Relaxed structures: Cd0.6875Mg0.3125S/Cd0.9375Mg0.0625S on Hg0.0625Mg0.9375S(001)

Each layer is strained to the substrate's lattice, and an alloy is one quasirandom cell.

Bulk Cd0.6875Mg0.3125S, strained in its (001) plane (11 Cd, 5 Mg and 16 S atoms), relaxed in r2SCAN+rVV10:
32
Lattice="8.0087 0 0 0 8.0087 0 0 0 11.9696" pbc="T T T"
Cd 4.015 4.029 0.677
Cd 8.006 4.015 0.703
Mg 4.005 8.005 0.69
Cd 7.998 7.992 0.714
S 2.012 4.003 2.215
S 6.004 4.006 2.23
S 2.063 8.006 2.171
S 5.934 8.005 2.183
Cd 2.022 1.988 3.74
Cd 5.983 1.988 3.743
Cd 2.025 6.016 3.738
Cd 5.986 6.018 3.742
S 8.007 6.008 5.243
S 8.008 2.001 5.254
S 4.002 2.055 5.32
S 4.007 5.943 5.308
Mg 4.006 4.005 6.783
Cd 7.989 4.01 6.799
Cd 4.019 7.998 6.773
Cd 7.998 8.004 6.783
S 2.06 4.072 8.25
S 5.934 4.001 8.296
S 2.005 7.95 8.292
S 6.008 8.005 8.338
Cd 2.033 2.017 9.726
Mg 6.004 2.004 9.712
Mg 2.006 6.004 9.743
Mg 5.99 5.998 9.719
S 7.999 6.001 11.106
S 4.08 1.95 11.211
S 7.96 2.002 11.154
S 4.003 6.075 11.156

Bulk Cd0.9375Mg0.0625S, strained in its (001) plane (Cd0.9375Mg0.0625S), relaxed in r2SCAN+rVV10:
{"group": "P-4m2", "cell": {"a": 8.009, "c": 12.243}, "sites": [["Cd", "1a", 0, 0, 0], ["Cd", "1b", 0.5, 0.5, 0], ["Cd", "1c", 0.5, 0.5, 0.5], ["Cd", "2g", 0, 0.5, 0.4991], ["Cd", "2g", 0, 0.5, 0.9999], ["Cd", "8l", 0.2479, 0.2494, 0.2514], ["Mg", "1d", 0, 0, 0.5], ["S", "4j", 0, 0.2425, 0.3795], ["S", "4j", 0, 0.2498, 0.8746], ["S", "4k", 0.2495, 0.5, 0.126], ["S", "4k", 0.2499, 0.5, 0.625]]}

A superlattice of the two layers (41 Cd, 7 Mg and 48 S atoms), relaxed in r2SCAN:
96
Lattice="8.0087 0 0 0 8.0087 0 0 0 36.3196" pbc="T T T"
Mg 3.998 0.008 0.726
Cd 0.006 3.999 0.725
Cd 4.004 4.008 0.698
Cd 8.008 8.008 0.754
S 2.072 0.002 2.209
S 5.93 0.006 2.199
S 2.012 3.998 2.248
S 6.002 3.996 2.239
Cd 5.984 6.015 3.743
Cd 2.024 1.99 3.77
Cd 5.982 1.991 3.764
Cd 2.026 6.014 3.76
S 8.004 2.002 5.273
S 4.006 2.059 5.342
S 4.015 5.941 5.32
S 8.001 6.011 5.251
Mg 4.014 4.009 6.788
Cd 7.987 4.014 6.806
Cd 4.023 7.996 6.78
Cd 7.993 8.003 6.792
S 2.068 4.073 8.242
S 5.931 4.006 8.298
S 2.006 7.945 8.291
S 6.005 8.007 8.348
Cd 2.034 2.017 9.713
Mg 5.992 2.012 9.703
Mg 2.017 5.998 9.726
Mg 5.983 5.997 9.712
S 7.952 2.011 11.125
S 8.002 5.996 11.07
S 4.003 6.073 11.14
S 4.078 1.947 11.199
Cd 4.016 4.028 12.628
Cd 8.003 4.02 12.643
Mg 4.009 7.999 12.634
Cd 7.996 7.991 12.633
S 2.057 8.006 14.086
S 5.942 8.001 14.107
S 2.007 4.006 14.154
S 6.007 4.013 14.178
Cd 2.008 1.98 15.656
Cd 5.998 1.98 15.667
Cd 2.01 6.028 15.659
Cd 6 6.03 15.681
S 0.003 1.993 17.188
S 3.999 1.997 17.208
S 0.008 6.017 17.195
S 3.998 6.01 17.216
Cd 0.005 0.002 18.739
Cd 4.001 0 18.747
Cd 0.004 4.004 18.721
Cd 4 4.003 18.737
S 2 0.005 20.283
S 6.01 0.002 20.27
S 1.996 3.997 20.274
S 6.012 3.999 20.261
Cd 2.001 2.003 21.822
Cd 6.01 2.003 21.803
Cd 2 6.003 21.804
Cd 6.009 6.002 21.793
S 4.015 2.002 23.349
S 4.009 6.005 23.328
S 8.004 6.006 23.333
S 8 2.001 23.353
Cd 4.024 4.011 24.872
Cd 7.989 4.011 24.875
Cd 4.024 8 24.873
Cd 7.99 8 24.876
S 2.003 4.006 26.38
S 6.006 4.068 26.441
S 6.006 7.944 26.443
S 2.003 8.006 26.383
Cd 2.001 2.003 27.906
Cd 6.008 2.003 27.893
Cd 2.001 6.004 27.92
Mg 6.008 6.004 27.908
S 4.006 2.005 29.431
S 8.007 2.008 29.437
S 4.068 6.002 29.372
S 7.945 6 29.378
Cd 4.011 4.022 30.942
Cd 4.012 7.99 30.93
Cd 8.001 7.99 30.934
Cd 8.001 4.023 30.955
S 2.009 4.013 32.479
S 5.999 4.008 32.498
S 2.004 8 32.456
S 6.004 8.005 32.475
Cd 2.016 1.992 33.997
Cd 5.993 1.992 34.014
Cd 2.016 6.017 34.012
Cd 5.992 6.017 34.02
S 0.006 1.993 35.522
S 0.003 6.011 35.532
S 3.998 1.938 35.568
S 4.001 6.078 35.577
